Relaxed structures: Pm-3m HoHg(110) on I4/mcm Hf2Ge(112)

5 cells of HoHg(110) on 2 of Hf2Ge(112), with [1-10] along [11-1]; the film is strained by +3.2% and +1.6% in the plane and −1.7% along its normal. The learned potential PET-MAD placed the film on the substrate, for up to three pairs of terminations. DFT then relaxed up to 6 Å on each side of the interface, with the rest of the substrate held and the rest of the film rigid, and the same atoms of each slab alone.

The interface (24 Ge, 48 Hf, 25 Hg and 25 Ho atoms), relaxed in r2SCAN+rVV10:
122
Lattice="5.3415 0 0 0 18.599 0 0 0 38.4" pbc="T T F"
Hf 3.029 6.974 6.757
Hf 3.029 16.273 6.757
Ge 1.741 0.001 7.087
Ge 1.739 4.645 7.094
Ge 1.741 9.3 7.087
Ge 1.739 13.944 7.094
Hf 4.384 0.745 7.327
Hf 4.385 3.894 7.329
Hf 4.384 10.045 7.327
Hf 4.385 13.194 7.329
Hf 0.289 6.976 8.07
Hf 0.289 16.275 8.07
Hf 1.881 2.324 8.63
Hf 1.881 11.624 8.63
Ge 0.514 0.02 9.541
Ge 0.513 4.629 9.541
Hf 3.159 5.528 9.529
Hf 3.16 8.42 9.527
Ge 0.514 9.32 9.541
Ge 0.513 13.928 9.541
Hf 3.159 14.828 9.529
Hf 3.16 17.719 9.527
Hf 4.403 2.325 10.176
Hf 4.403 11.625 10.176
Hf 0.593 6.976 11.148
Hf 0.593 16.275 11.148
Ge 4.529 0 11.814
Hf 1.858 0.882 11.814
Hf 1.858 3.767 11.814
Ge 4.529 4.65 11.814
Ge 4.529 9.3 11.814
Hf 1.858 10.182 11.814
Hf 1.858 13.067 11.814
Ge 4.529 13.949 11.814
Hf 3.114 6.975 12.524
Hf 3.114 16.274 12.524
Hf 4.65 2.325 13.392
Hf 4.65 11.624 13.392
Ge 3.235 0 14.102
Ge 3.235 4.65 14.102
Hf 0.564 5.532 14.102
Hf 0.564 8.417 14.102
Ge 3.235 9.3 14.102
Ge 3.235 13.949 14.102
Hf 0.564 14.832 14.102
Hf 0.564 17.717 14.102
Hf 1.83 2.327 14.792
Hf 1.83 11.623 14.792
Hf 3.374 6.975 15.703
Hf 3.338 16.275 15.777
Ge 1.906 0.005 16.406
Hf 4.574 0.895 16.38
Hf 4.619 3.811 16.392
Ge 1.929 4.658 16.398
Ge 1.93 9.292 16.398
Hf 4.619 10.139 16.392
Hf 4.574 13.056 16.381
Ge 1.906 13.946 16.406
Hf 0.561 6.976 17.158
Hf 0.531 16.274 17.224
Hf 2.036 11.605 17.948
Hf 2.037 2.346 17.952
Hf 3.345 5.478 18.617
Hf 3.346 8.475 18.619
Ge 0.572 0.067 18.663
Ge 0.573 13.882 18.667
Hf 3.316 14.734 18.69
Hf 3.315 17.817 18.691
Ge 0.658 4.743 18.821
Ge 0.66 9.212 18.822
Hf 4.588 2.41 19.174
Hf 4.585 11.542 19.175
Ho 1.236 6.982 20.732
Ho 1.601 3.344 21.183
Ho 1.609 10.636 21.174
Ho 1.006 14.488 21.304
Hg 3.629 16.288 21.271
Ho 1.009 18.112 21.307
Hg 4.126 5.095 21.409
Hg 4.137 8.893 21.408
Hg 3.617 12.889 21.446
Hg 3.615 1.098 21.453
Hg 1.231 5.231 23.7
Hg 1.23 8.762 23.698
Hg 1.414 1.444 23.804
Ho 4.063 3.201 23.795
Ho 3.926 6.995 23.758
Ho 4.059 10.787 23.792
Hg 1.403 12.545 23.792
Hg 1.362 16.293 23.815
Ho 3.964 14.495 23.915
Ho 3.966 18.085 23.914
Hg 3.932 1.414 26.333
Ho 1.261 3.273 26.333
Hg 3.932 5.133 26.333
Ho 1.261 6.993 26.333
Hg 3.932 8.853 26.333
Ho 1.261 10.713 26.333
Hg 3.932 12.573 26.333
Ho 1.261 14.433 26.333
Hg 3.932 16.293 26.333
Ho 1.261 18.153 26.333
Hg 1.26 1.416 28.931
Ho 3.932 3.276 28.927
Hg 1.26 5.136 28.931
Ho 3.932 6.996 28.927
Hg 1.26 8.855 28.931
Ho 3.932 10.716 28.927
Hg 1.26 12.575 28.931
Ho 3.932 14.436 28.927
Hg 1.26 16.295 28.931
Ho 3.932 18.156 28.927
Hg 3.927 1.417 31.519
Ho 1.261 3.273 31.473
Hg 3.927 5.137 31.519
Ho 1.261 6.993 31.473
Hg 3.927 8.857 31.519
Ho 1.261 10.713 31.473
Hg 3.927 12.577 31.519
Ho 1.261 14.433 31.473
Hg 3.927 16.297 31.519
Ho 1.261 18.153 31.473

The strained slab of Pm-3m HoHg(110) alone (25 Hg and 25 Ho atoms), relaxed in r2SCAN+rVV10:
50
Lattice="5.3415 0 0 0 18.599 0 0 0 24" pbc="T T F"
Hg 4.032 1.424 7.014
Ho 1.362 3.283 7.002
Hg 4.032 5.144 7.014
Ho 1.361 7.003 7.001
Hg 4.032 8.864 7.013
Ho 1.361 10.723 7
Hg 4.032 12.583 7.013
Ho 1.362 14.441 7.001
Hg 4.032 16.303 7.013
Ho 1.361 18.161 7.001
Hg 1.362 1.424 9.464
Ho 4.033 3.285 9.491
Hg 1.365 5.145 9.466
Ho 4.034 7.005 9.491
Hg 1.365 8.866 9.464
Ho 4.034 10.725 9.491
Hg 1.361 12.583 9.465
Ho 4.032 14.444 9.491
Hg 1.362 16.303 9.465
Ho 4.033 18.164 9.49
Hg 4.034 1.423 12.006
Ho 1.363 3.283 12.006
Hg 4.034 5.142 12.006
Ho 1.363 7.002 12.006
Hg 4.034 8.862 12.006
Ho 1.363 10.722 12.006
Hg 4.034 12.582 12.006
Ho 1.363 14.442 12.006
Hg 4.034 16.302 12.006
Ho 1.363 18.162 12.006
Hg 1.363 1.425 14.605
Ho 4.035 3.285 14.6
Hg 1.363 5.145 14.605
Ho 4.035 7.005 14.6
Hg 1.363 8.864 14.605
Ho 4.035 10.725 14.6
Hg 1.363 12.584 14.605
Ho 4.035 14.445 14.6
Hg 1.363 16.304 14.605
Ho 4.035 18.165 14.6
Ho 1.364 3.283 17.147
Ho 1.364 7.002 17.147
Ho 1.364 10.722 17.147
Ho 1.364 14.442 17.147
Ho 1.364 18.162 17.147
Hg 4.029 1.427 17.192
Hg 4.029 5.146 17.192
Hg 4.029 8.866 17.192
Hg 4.029 12.586 17.192
Hg 4.029 16.306 17.192

The interface (24 Ge, 48 Hf, 25 Hg and 25 Ho atoms), relaxed in r2SCAN+rVV10:
122
Lattice="5.3415 0 0 0 18.599 0 0 0 40.32" pbc="T T F"
Hf 1.75 2.329 7.424
Hf 1.75 11.629 7.424
Hf 3.15 6.972 8.299
Hf 3.15 16.272 8.299
Ge 1.734 4.705 8.587
Ge 1.735 9.243 8.579
Ge 1.734 14.005 8.587
Ge 1.735 18.543 8.579
Hf 4.386 0.867 8.871
Hf 4.386 3.781 8.866
Hf 4.386 10.166 8.871
Hf 4.386 13.081 8.866
Hf 0.353 6.977 9.629
Hf 0.353 16.277 9.629
Hf 1.9 2.326 10.325
Hf 1.9 11.625 10.325
Ge 0.494 0.019 11.103
Ge 0.493 4.631 11.101
Hf 3.148 5.529 11.066
Hf 3.15 8.419 11.064
Ge 0.494 9.319 11.103
Ge 0.493 13.931 11.101
Hf 3.148 14.829 11.066
Hf 3.15 17.719 11.064
Hf 4.401 2.326 11.805
Hf 4.401 11.626 11.805
Hf 0.594 6.975 12.707
Hf 0.594 16.275 12.707
Ge 4.529 0 13.377
Hf 1.858 0.882 13.377
Hf 1.858 3.767 13.377
Ge 4.529 4.65 13.377
Ge 4.529 9.3 13.377
Hf 1.858 10.182 13.377
Hf 1.858 13.067 13.377
Ge 4.529 13.949 13.377
Hf 3.114 6.975 14.087
Hf 3.114 16.274 14.087
Hf 4.65 2.325 14.956
Hf 4.65 11.624 14.956
Hf 0.577 14.834 15.648
Ge 3.237 0.007 15.677
Ge 3.207 4.667 15.692
Hf 0.544 5.524 15.701
Hf 0.545 8.416 15.695
Ge 3.208 9.274 15.687
Ge 3.236 13.943 15.665
Hf 0.577 17.717 15.656
Hf 1.813 2.322 16.422
Hf 1.816 11.619 16.407
Hf 3.362 16.272 17.238
Hf 3.302 6.97 17.37
Hf 4.543 3.734 17.938
Hf 4.547 10.204 17.926
Ge 1.927 13.948 17.936
Hf 4.608 0.853 17.988
Ge 1.869 4.617 18.022
Ge 1.871 9.322 18.009
Hf 4.61 13.082 17.96
Ge 1.933 18.59 17.96
Hf 0.566 16.267 18.675
Hf 0.491 6.971 18.902
Hf 2.171 2.261 19.539
Hf 2.181 11.675 19.516
Hf 3.419 14.798 20.062
Hf 3.394 17.689 20.101
Ge 0.462 4.475 20.247
Hf 3.224 8.512 20.248
Ge 0.469 9.469 20.234
Hf 3.216 5.444 20.258
Ge 0.724 14.068 20.311
Ge 0.685 18.455 20.342
Ho 4.853 11.907 21.527
Ho 4.84 2.051 21.564
Ho 0.208 16.252 22.263
Hg 2.39 3.389 22.548
Hg 2.397 10.618 22.533
Hg 2.654 7.021 22.692
Hg 2.499 18.442 22.703
Ho 0.032 5.363 22.825
Ho 0.024 8.682 22.845
Hg 2.784 14.462 22.776
Hg 0.027 10.982 24.847
Hg 0.046 3.098 24.853
Hg 0.135 18.275 24.947
Ho 2.715 12.558 25.015
Hg 0.143 14.438 24.991
Ho 2.722 16.414 25.047
Ho 2.735 1.551 25.067
Ho 2.7 5.151 25.145
Ho 2.697 8.93 25.153
Hg 5.329 7.029 25.299
Ho 5.312 1.464 27.59
Hg 2.642 3.324 27.59
Ho 5.312 5.184 27.59
Hg 2.642 7.043 27.59
Ho 5.312 8.903 27.59
Hg 2.642 10.763 27.59
Ho 5.312 12.623 27.59
Hg 2.642 14.483 27.59
Ho 5.312 16.343 27.59
Hg 2.642 18.203 27.59
Ho 2.642 1.467 30.184
Hg 5.311 3.326 30.189
Ho 2.642 5.186 30.184
Hg 5.311 7.046 30.189
Ho 2.642 8.906 30.184
Hg 5.311 10.765 30.189
Ho 2.642 12.626 30.184
Hg 5.311 14.485 30.189
Ho 2.642 16.346 30.184
Hg 5.311 18.205 30.189
Ho 5.313 1.464 32.731
Ho 5.313 5.184 32.731
Ho 5.313 8.903 32.731
Ho 5.313 12.623 32.731
Ho 5.313 16.343 32.731
Hg 2.636 3.328 32.776
Hg 2.636 7.047 32.776
Hg 2.636 10.767 32.776
Hg 2.636 14.487 32.776
Hg 2.636 18.207 32.776

The interface (24 Ge, 48 Hf, 25 Hg and 25 Ho atoms), relaxed in r2SCAN+rVV10:
122
Lattice="5.3415 0 0 0 18.599 0 0 0 38.4" pbc="T T F"
Ge 1.683 4.661 6.778
Ge 1.678 9.289 6.772
Ge 1.683 13.96 6.778
Ge 1.678 18.588 6.772
Hf 4.333 0.827 6.971
Hf 4.338 3.811 6.974
Hf 4.333 10.126 6.971
Hf 4.338 13.111 6.974
Hf 0.459 6.978 7.614
Hf 0.459 16.277 7.614
Hf 1.876 2.325 8.281
Hf 1.876 11.625 8.281
Ge 0.504 0.018 9.123
Ge 0.504 4.631 9.122
Hf 3.154 5.522 9.148
Hf 3.156 8.423 9.143
Ge 0.504 9.317 9.123
Ge 0.504 13.93 9.122
Hf 3.154 14.822 9.148
Hf 3.156 17.722 9.143
Hf 4.398 2.326 9.803
Hf 4.398 11.625 9.803
Hf 0.606 6.976 10.693
Hf 0.606 16.275 10.693
Ge 4.523 0.005 11.422
Hf 1.847 0.883 11.434
Hf 1.85 3.762 11.429
Ge 4.525 4.645 11.423
Ge 4.523 9.304 11.422
Hf 1.847 10.183 11.434
Hf 1.85 13.061 11.429
Ge 4.525 13.944 11.423
Hf 3.114 6.975 12.123
Hf 3.114 16.274 12.123
Hf 4.65 2.325 12.992
Hf 4.65 11.624 12.992
Ge 3.235 0 13.702
Ge 3.235 4.65 13.702
Hf 0.564 5.532 13.702
Hf 0.564 8.417 13.702
Ge 3.235 9.3 13.702
Ge 3.235 13.949 13.702
Hf 0.564 14.832 13.702
Hf 0.564 17.717 13.702
Hf 1.837 2.322 14.379
Hf 1.823 11.622 14.438
Hf 3.345 6.976 15.28
Hf 3.341 16.27 15.288
Hf 4.627 0.879 15.978
Hf 4.634 3.759 15.984
Ge 1.948 4.652 15.97
Hf 4.58 10.162 16.036
Hf 4.579 13.073 16.031
Ge 1.942 18.587 15.986
Ge 1.91 9.288 16.053
Ge 1.902 13.954 16.053
Hf 0.523 6.939 16.699
Hf 0.518 16.297 16.719
Hf 2.108 2.317 17.448
Hf 1.996 11.622 17.652
Hf 3.402 5.388 18.191
Hf 3.296 8.3 18.314
Hf 3.263 14.92 18.327
Hf 3.356 17.862 18.269
Ge 0.733 0.117 18.427
Ge 0.783 4.529 18.433
Ge 0.594 9.263 18.38
Ge 0.574 13.966 18.404
Hf 4.628 2.336 18.801
Hf 4.548 11.603 18.924
Hf 0.461 6.864 19.658
Hf 0.365 16.392 19.701
Ho 2.136 1.927 20.761
Ho 1.825 9.841 20.949
Ho 1.926 13.132 20.883
Hg 4.853 0.26 21.18
Hg 5.118 4.183 21.185
Ho 2.654 5.852 21.349
Hg 4.543 14.444 21.316
Ho 2.693 16.817 21.388
Hg 4.365 8.37 21.472
Hg 4.603 11.452 21.732
Ho 5.079 2.211 23.596
Ho 5.152 5.983 23.692
Ho 5.213 17.012 23.667
Hg 2.477 0.37 23.77
Hg 2.43 3.917 23.778
Hg 2.424 7.839 23.8
Hg 2.388 11.455 23.756
Hg 2.522 15.083 23.885
Ho 5.098 9.63 24.024
Ho 5.144 13.322 23.968
Hg 5.024 0.3 26.329
Ho 2.353 2.16 26.329
Hg 5.024 4.02 26.329
Ho 2.353 5.88 26.329
Hg 5.024 7.74 26.329
Ho 2.353 9.6 26.329
Hg 5.024 11.459 26.329
Ho 2.353 13.319 26.329
Hg 5.024 15.179 26.329
Ho 2.353 17.039 26.329
Hg 2.352 0.302 28.927
Ho 5.024 2.163 28.922
Hg 2.352 4.022 28.927
Ho 5.024 5.883 28.922
Hg 2.352 7.742 28.927
Ho 5.024 9.602 28.922
Hg 2.352 11.462 28.927
Ho 5.024 13.322 28.922
Hg 2.352 15.181 28.927
Ho 5.024 17.042 28.922
Hg 5.019 0.304 31.514
Ho 2.353 2.16 31.469
Hg 5.019 4.024 31.514
Ho 2.353 5.88 31.469
Hg 5.019 7.743 31.514
Ho 2.353 9.599 31.469
Hg 5.019 11.463 31.514
Ho 2.353 13.319 31.469
Hg 5.019 15.183 31.514
Ho 2.353 17.039 31.469
